Relaxed structures from a DFT study of O on C's site next to a vacancy of C in SiC (F-43m); 3C polytype

They can include metastable forms, forms that only their symmetry keeps from distorting, and reference structures, such as a clean host or a free molecule. Many lattices were held, and may come from another functional. Learned potentials proposed many of the starting structures, and made any amorphous part.

A supercell with the defect (106 C, 1 O and 108 Si atoms, charge +1, net moment 1 μB), relaxed in HSE06:
215
Lattice="0 13.0701 0 -13.0701 0 0 0 0 13.0701" pbc="T T T"
Si -10.899 2.171 0.01
Si -6.536 2.163 0.015
Si -2.182 2.172 0
Si -8.726 4.344 0.025
Si -4.364 4.337 0.011
Si -0.005 4.353 0.008
Si -10.907 6.534 0.015
Si -6.548 6.522 0.021
Si -8.733 8.706 0.011
Si -10.898 10.888 0
Si -8.717 13.065 0.008
C -11.987 1.083 1.091
C -7.63 1.089 1.096
C -3.274 1.084 1.082
C -9.809 3.261 1.102
C -5.453 3.261 1.095
C -1.095 3.264 1.09
C -11.981 5.439 1.096
C -7.633 5.437 1.099
C -3.28 5.443 1.081
C -9.809 7.617 1.095
C -5.455 7.615 1.083
C -1.102 7.618 1.073
C -11.986 9.796 1.082
C -7.627 9.79 1.081
C -3.283 9.787 1.066
C -9.806 11.975 1.09
C -5.452 11.968 1.073
C -1.098 11.972 1.078
Si -10.892 -0.001 2.181
Si -6.536 0 2.177
Si -8.712 2.181 2.194
Si -4.357 2.176 2.179
Si -0.001 2.178 2.181
Si -10.889 4.358 2.194
Si -6.535 4.357 2.192
Si -2.181 4.355 2.179
Si -8.714 6.535 2.192
Si -4.359 6.535 2.18
Si 0 6.534 2.177
Si -10.894 8.714 2.179
Si -6.535 8.711 2.18
Si -2.183 8.712 2.165
Si -8.715 10.889 2.179
Si -4.358 10.887 2.165
Si -0.002 10.891 2.17
Si -2.179 13.068 2.17
C -9.802 1.092 3.273
C -5.449 1.104 3.268
C -1.09 1.089 3.264
C -11.978 3.268 3.273
C -7.622 3.278 3.283
C -3.271 3.269 3.267
C -9.793 5.448 3.283
C -5.445 5.45 3.273
C -1.084 5.444 3.264
C -11.966 7.621 3.268
C -7.62 7.625 3.273
C -3.265 7.625 3.26
C -9.801 9.799 3.267
C -5.445 9.805 3.26
C -1.087 9.801 3.253
C -11.981 11.98 3.264
C -7.626 11.986 3.264
C -3.269 11.984 3.253
Si -4.353 0.015 4.341
Si -2.167 6.539 4.348
Si -13.055 8.717 4.341
Si -6.531 10.903 4.348
Si -2.17 10.9 4.339
Si -13.066 0.004 4.353
Si -8.711 0.008 4.362
Si -10.886 2.185 4.364
Si -6.53 2.202 4.376
Si -2.176 2.182 4.354
Si -13.062 4.359 4.362
Si -8.697 4.373 4.381
Si -4.353 4.364 4.364
Si -10.868 6.54 4.376
Si -6.521 6.549 4.369
Si -8.706 8.717 4.364
Si -4.346 8.724 4.351
Si -10.888 10.894 4.354
C -11.975 1.095 5.446
C -3.267 1.099 5.441
C -1.084 3.27 5.445
C -3.253 5.447 5.435
C -5.429 7.641 5.45
C -1.059 7.627 5.418
C -11.971 9.803 5.441
C -7.623 9.817 5.435
C -3.251 9.819 5.428
C -9.8 11.986 5.445
C -5.443 12.011 5.418
C -1.083 11.987 5.438
C -7.621 1.11 5.458
C -9.79 3.28 5.459
C -5.446 3.304 5.484
C -11.96 5.449 5.458
C -7.601 5.469 5.479
C -9.766 7.624 5.484
Si -10.888 0.005 6.534
Si -6.532 0.01 6.53
Si -2.17 0.011 6.527
Si -13.065 2.182 6.534
Si -8.708 2.197 6.549
Si -4.353 2.188 6.538
Si -10.873 4.362 6.549
Si -2.174 4.358 6.531
Si -13.06 6.538 6.53
Si -4.318 6.555 6.526
Si -10.882 8.717 6.538
Si -2.13 8.73 6.493
Si -6.515 8.752 6.526
Si -13.059 10.9 6.527
Si -8.712 10.896 6.531
Si -4.34 10.94 6.493
Si -6.509 4.437 6.604
Si -8.633 6.561 6.604
C -9.798 1.1 7.629
C -5.447 1.098 7.627
C -1.084 1.095 7.623
C -11.97 3.272 7.629
C -3.265 3.269 7.627
C -1.078 5.442 7.617
C -11.972 7.623 7.627
C -3.178 7.636 7.552
C -9.801 9.805 7.627
C -1.073 9.811 7.613
C -5.434 9.892 7.552
C -11.975 11.986 7.623
C -7.628 11.992 7.617
C -3.259 11.997 7.613
C -7.61 3.313 7.674
C -9.757 5.46 7.674
C -5.392 5.542 7.705
C -7.528 7.678 7.705
Si -4.345 8.725 8.531
Si -8.716 0.001 8.712
Si -4.356 0.003 8.708
Si -10.905 2.165 8.714
Si -6.534 2.174 8.722
Si -2.176 2.179 8.711
Si -8.76 4.31 8.735
Si -4.34 4.374 8.711
Si 0.001 4.354 8.712
Si -10.896 6.536 8.722
Si -2.159 6.541 8.692
Si -13.067 8.714 8.708
Si -8.696 8.73 8.711
Si -10.891 10.894 8.711
Si -6.529 10.911 8.692
Si -2.189 10.881 8.692
Si -0.006 13.064 8.709
Si -5.987 7.083 8.871
C -11.989 1.081 9.806
C -7.627 1.088 9.806
C -3.277 1.098 9.8
C -9.817 3.253 9.824
C -5.472 3.298 9.802
C -1.081 3.259 9.803
C -11.982 5.443 9.806
C -3.23 5.422 9.791
C -9.772 7.598 9.801
C -1.086 7.621 9.795
C -11.972 9.793 9.8
C -7.648 9.841 9.791
C -3.307 9.763 9.764
C -9.811 11.989 9.803
C -5.449 11.984 9.795
C -1.103 11.967 9.795
O -7.813 5.257 9.999
Si -8.727 2.151 10.904
Si -4.362 2.182 10.897
Si -0.007 2.167 10.894
Si -10.919 4.343 10.904
Si -6.548 4.296 10.942
Si -2.16 4.345 10.895
Si -4.388 6.429 10.852
Si -8.774 6.522 10.942
Si -0.004 6.534 10.891
Si -10.888 8.708 10.897
Si -6.641 8.682 10.852
Si -2.206 8.694 10.86
Si -8.725 10.91 10.895
Si -4.376 10.864 10.86
Si -0.01 10.879 10.886
Si -10.903 13.063 10.894
Si -6.536 13.066 10.891
Si -2.191 13.06 10.886
C -3.323 7.599 11.928
C -5.471 9.748 11.928
C -9.813 1.078 11.989
C -5.451 1.09 11.979
C -1.1 1.079 11.978
C -7.645 3.249 11.994
C -11.991 3.257 11.989
C -3.272 3.269 11.98
C -9.821 5.425 11.994
C -5.494 5.417 11.984
C -1.088 5.442 11.981
C -11.98 7.619 11.979
C -7.653 7.576 11.984
C -9.801 9.798 11.98
C -1.111 9.784 11.962
C -11.991 11.97 11.978
C -7.628 11.982 11.982
C -3.286 11.959 11.962
Si -4.378 8.692 13.045
Si -2.197 6.523 13.05
Si -0.011 8.709 13.06
Si -6.547 10.873 13.05
Si -2.19 10.88 13.055
Si -4.361 13.059 13.06
Si -0.008 13.062 13.068
